Relaxed crystal structures

Mo3Sn (Pm-3n), relaxed in OFR2:
{"group": "Pm-3n", "cell": {"a": 5.073}, "sites": [["Mo", "6c", 0.25, 0, 0.5], ["Sn", "2a", 0, 0, 0]]}
